Relaxed point defects in CaV3O6 (P42/nmc)

Each is one defect in a periodic cell, named by the atoms that it adds and removes. Nearby atoms may have rearranged, and its site needn't be the most stable one. Unless it was free, the lattice is the bulk crystal's, which may come from another functional.

One O vacancy (Ca8O47V24, net moment 42 μB), relaxed in r2SCAN:
79
Lattice="-7.4057 -7.4057 0 7.4057 -7.4057 0 0 7.4057 7.5042" pbc="T T T"
V -0.003 -11.093 0.008
V 3.706 -11.093 0.008
V -0.239 -7.441 0.035
V 3.942 -7.441 0.035
V 0.012 -3.75 0.009
V 3.691 -3.75 0.009
O -1.848 -10.709 0.281
O -1.919 -7.946 0.25
O 5.622 -7.946 0.25
O -1.855 -3.303 0.281
O -0.396 -12.973 0.604
O -3.307 -5.567 0.604
O -0.515 -5.595 0.642
O 4.218 -5.595 0.642
Ca -5.554 -5.546 1.661
V 1.851 -9.253 1.783
O 0.536 -7.769 1.751
O 3.167 -7.769 1.751
Ca 1.851 -5.556 1.773
O 0.461 -10.616 1.859
O -4.171 -7.89 1.885
V -1.93 -5.509 1.907
V 5.633 -5.509 1.907
O 0.464 -3.269 1.869
O 3.238 -3.269 1.869
O -4.164 -3.21 1.859
V 1.851 -1.848 1.857
O 0.468 -0.485 1.885
Ca -1.946 -9.294 2.11
Ca -1.757 -1.889 2.11
O -1.861 -6.993 3.1
O -1.858 -4.095 3.148
O 5.561 -4.095 3.148
O -1.841 0.412 3.1
O -4.099 -5.546 3.462
O 0.406 -5.541 3.527
O 3.297 -5.541 3.527
O 0.396 1.86 3.462
V 0.005 -11.081 3.746
V -0.015 -7.385 3.733
V 3.718 -7.385 3.733
V -3.708 -3.675 3.746
V 0.002 -3.698 3.762
V 3.701 -3.698 3.762
V 0.015 0.008 3.771
V 3.688 0.008 3.771
O -0.401 -9.23 3.96
O -3.302 -1.825 3.96
O -0.398 -1.833 4.053
O 4.1 -1.833 4.053
O 1.851 -7.786 4.355
O -5.554 -3.278 4.386
O 1.851 -3.281 4.364
O 1.851 -0.376 4.45
Ca 1.851 1.901 5.336
Ca 1.851 -5.533 5.42
O -0.518 -6.96 5.627
O -3.246 -4.132 5.631
O -0.486 -4.134 5.637
O 4.189 -4.134 5.637
V 1.851 -1.887 5.621
V -5.554 -1.818 5.586
O -3.185 0.446 5.627
O -0.457 3.274 5.631
V -1.845 -5.543 5.661
O -0.35 0.543 5.711
O 4.053 0.543 5.711
V -1.858 1.863 5.661
Ca -1.91 -1.963 5.8
Ca 5.613 -1.963 5.8
O -4.182 -1.884 6.875
O 0.459 -1.783 6.909
O 3.244 -1.783 6.909
O 0.479 5.522 6.875
O 1.851 -4.077 7.214
O -5.554 0.435 7.222
O 1.851 3.006 7.285
V -7.355 -0.015 7.477
V -3.753 -0.015 7.477
